Relaxed crystal structures

LiErSn (P63mc), relaxed in r2SCAN:
{"group": "P6_3mc", "cell": {"a": 9.272, "c": 7.24}, "sites": [["Li", "2b", "1/3", "2/3", 0], ["Li", "6c", 0.1668, 0.8332, 0.3828], ["Er", "2a", 0, 0, 0.1735], ["Er", "6c", 0.4884, 0.5116, 0.6798], ["Sn", "2b", "1/3", "2/3", 0.4148], ["Sn", "6c", 0.1667, 0.8333, 0.943]]}

HoNiSn (Pnma), relaxed in r2SCAN:
{"group": "Pnma", "cell": {"a": 7.068, "b": 4.437, "c": 7.596}, "sites": [["Ho", "4c", 0.0138, 0.25, 0.203], ["Ni", "4c", 0.2999, 0.25, 0.916], ["Sn", "4c", 0.1904, 0.25, 0.5873]]}

PrZnSn (P63/mmc), relaxed in r2SCAN:
{"group": "P6_3/mmc", "cell": {"a": 4.541, "c": 16.976}, "sites": [["Pr", "2a", 0, 0, 0], ["Pr", "2b", 0, 0, 0.25], ["Zn", "4f", "1/3", "2/3", 0.1556], ["Sn", "4f", "1/3", "2/3", 0.6169]]}

SmCuSn (P63/mmc), relaxed in r2SCAN:
{"group": "P6_3/mmc", "cell": {"a": 4.498, "c": 7.826}, "sites": [["Sm", "2a", 0, 0, 0], ["Cu", "2c", "1/3", "2/3", 0.25], ["Sn", "2d", "1/3", "2/3", 0.75]]}
